Relaxed structures: R-3c NaNO3(0001) on R-3 ZnGeO3(0001)

2 cells of NaNO3(0001) on 2 of ZnGeO3(0001), with [11-20] along [1-210]; the film is strained by −1.4% and −1.4% in the plane and +1.8% along its normal. The learned potential PET-MAD placed the film on the substrate, for up to three pairs of terminations. DFT then relaxed up to 6 Å on each side of the interface, with the rest of the substrate held and the rest of the film rigid, and the same atoms of each slab alone.

The interface (Ge16N14Na14O90Zn16), relaxed in r2SCAN+rVV10:
150
Lattice="4.9655 0 0 0 8.6005 0 0 0 51.2" pbc="T T F"
Zn 2.484 4.299 6.806
Zn 0.002 8.6 6.806
O 1.858 0.025 7.083
O 4.014 1.595 7.082
O 1.577 2.681 7.086
O 4.341 4.325 7.083
O 1.531 5.895 7.082
O 4.059 6.981 7.086
Ge 4.965 2.866 8.042
Ge 2.482 7.166 8.042
Ge 2.483 1.433 8.2
Ge 0 5.733 8.2
O 0.867 1.595 9.192
O 3.433 2.75 9.194
O 0.666 4.253 9.194
O 3.349 5.896 9.192
O 0.95 7.05 9.194
O 3.148 8.553 9.194
Zn 2.483 4.299 10.014
Zn 0.001 8.599 10.014
Zn 0 2.867 10.908
Zn 2.483 7.167 10.908
O 1.509 0.121 11.696
O 4.107 1.246 11.696
O 1.833 2.933 11.696
O 3.991 4.421 11.696
O 1.624 5.546 11.696
O 4.316 7.234 11.696
Ge 2.483 1.433 12.604
Ge 0 5.734 12.604
Ge 0 0 12.901
Ge 2.483 4.3 12.901
O 3.342 0.187 13.81
O 0.974 1.313 13.81
O 3.133 2.8 13.81
O 0.859 4.487 13.81
O 3.457 5.613 13.81
O 0.65 7.101 13.81
Zn 0 2.867 14.587
Zn 2.483 7.167 14.587
Zn 2.483 1.433 15.514
Zn 0 5.734 15.514
O 4.316 1.5 16.291
O 1.509 2.988 16.291
O 4.107 4.113 16.291
O 1.833 5.8 16.291
O 3.991 7.288 16.291
O 1.624 8.413 16.291
Ge 0 0 17.2
Ge 2.483 4.3 17.2
Ge 0 2.867 17.497
Ge 2.483 7.167 17.497
O 0.65 1.367 18.405
O 3.342 3.054 18.405
O 0.974 4.179 18.405
O 3.133 5.667 18.405
O 0.859 7.354 18.405
O 3.457 8.48 18.405
Zn 2.485 1.444 19.162
Zn 4.964 5.723 19.193
Zn 2.472 4.323 20.122
Zn 0 8.584 20.087
O 1.809 0.029 20.929
O 4.006 1.541 20.865
O 1.594 2.699 20.852
O 4.311 4.38 20.883
O 1.522 5.874 20.945
O 4.087 7.017 20.963
Ge 4.957 2.884 21.855
Ge 2.471 7.166 21.948
Ge 2.474 1.444 22.013
Ge 4.953 5.739 22.092
O 3.418 2.733 22.913
O 0.898 1.647 22.97
O 0.616 4.274 23.019
O 3.088 -0.001 23.052
O 3.371 5.912 23.063
O 0.932 7.019 23.079
Zn 4.955 0.043 23.258
Zn 2.47 4.284 23.476
O 2.514 3.535 25.453
O 3.857 1.817 25.573
N 2.704 2.263 25.56
O 1.718 1.529 25.686
Na 0.262 3.505 26.407
Na 2.644 8.082 26.41
O 3.353 6.132 27.515
O 1.495 5.036 27.779
N 2.745 5.062 27.777
O 0.778 8.312 27.828
N 0.082 0.734 28.048
O 3.404 4.033 28.031
O 3.801 0.626 28.104
O 0.618 1.846 28.213
Na 0.151 6.448 29.166
Na 2.644 2.224 29.354
O 2.073 6.794 30.487
N 2.682 7.883 30.603
O 2.045 0.356 30.662
O 1.39 3.615 30.701
N 0.14 3.658 30.723
O 4.521 4.763 30.678
O 3.932 7.889 30.659
O 4.442 2.603 30.794
Na 0.165 0.765 32.035
Na 2.648 5.065 32.035
O 3.258 1.12 33.387
O 1.409 2.18 33.39
N 2.652 2.206 33.396
O 3.279 3.3 33.395
O 0.775 5.421 33.387
N 0.17 6.506 33.396
O 3.892 6.481 33.39
O 0.796 7.6 33.395
Na 0.167 3.633 34.74
Na 2.65 7.933 34.74
N 0.16 0.759 36.097
O 1.406 0.781 36.089
O 4.526 1.85 36.102
O 2.013 3.973 36.102
N 2.643 5.059 36.097
O 3.888 5.081 36.089
O 2.043 6.15 36.102
O 4.496 8.273 36.102
Na 2.648 2.198 37.448
Na 0.165 6.498 37.448
O 3.277 0.397 38.767
O 0.782 2.582 38.845
O 3.887 3.695 38.797
O 1.415 7.9 38.812
N 2.663 7.913 38.819
N 0.17 3.671 38.868
O 3.3 6.84 38.861
O 0.805 4.747 38.958
Na 0.151 0.691 40.147
Na 2.707 5.129 40.329
O 3.87 2.251 41.312
O 2.024 1.133 41.447
N 2.632 2.221 41.461
O 2.01 3.294 41.625
O 4.46 7.54 41.595
N 0.152 6.498 41.789
O 1.398 6.523 41.789
O 4.506 5.418 41.988
Na 0.101 3.349 42.956
Na 2.701 8.194 43.14
O 4.11 1.239 43.988
N 0.332 0.856 44.144
O 1.248 1.707 44.189
O 0.596 8.236 44.21
